Relaxed crystal structures

Sr2NiSi (R3m), relaxed in r2SCAN:
{"group": "R3m", "cell": {"a": 4.13, "c": 24.823}, "sites": [["Sr", "3a", 0, 0, 0], ["Sr", "3a", 0, 0, 0.1673], ["Ni", "3a", 0, 0, 0.4169], ["Si", "3a", 0, 0, 0.7504]]}

Sr2NiSi (Cmcm), relaxed in r2SCAN:
{"group": "Cmcm", "cell": {"a": 9.458, "b": 7.276, "c": 5.713}, "sites": [["Sr", "8g", 0.1705, 0.6597, 0.25], ["Ni", "4a", 0, 0, 0], ["Si", "4c", 0, 0.2524, 0.25]]}

CaNiSi (P21/c), relaxed in r2SCAN:
{"group": "P2_1/c", "cell": {"a": 5.905, "b": 5.929, "c": 7.291, "beta": 119.36}, "sites": [["Ca", "4e", 0.1978, 0.1392, 0.3903], ["Ni", "4e", 0.3862, 0.599, 0.3209], ["Si", "4e", 0.2762, 0.6421, 0.5723]]}

Hf2NiSi2 (C2/m), relaxed in r2SCAN:
{"group": "C2/m", "cell": {"a": 9.665, "b": 3.855, "c": 9.386, "beta": 117.85}, "sites": [["Hf", "4i", 0.0028, 0, 0.1761], ["Hf", "4i", 0.1894, 0, 0.6026], ["Ni", "4i", 0.2811, 0, 0.1478], ["Si", "4i", 0.3542, 0, 0.9358], ["Si", "4i", 0.4809, 0, 0.6184]]}

BaNiSi (P21/c), relaxed in r2SCAN:
{"group": "P2_1/c", "cell": {"a": 6.606, "b": 6.599, "c": 7.584, "beta": 120.31}, "sites": [["Ba", "4e", 0.1788, 0.1254, 0.381], ["Ni", "4e", 0.4077, 0.6076, 0.3394], ["Si", "4e", 0.3507, 0.6565, 0.607]]}
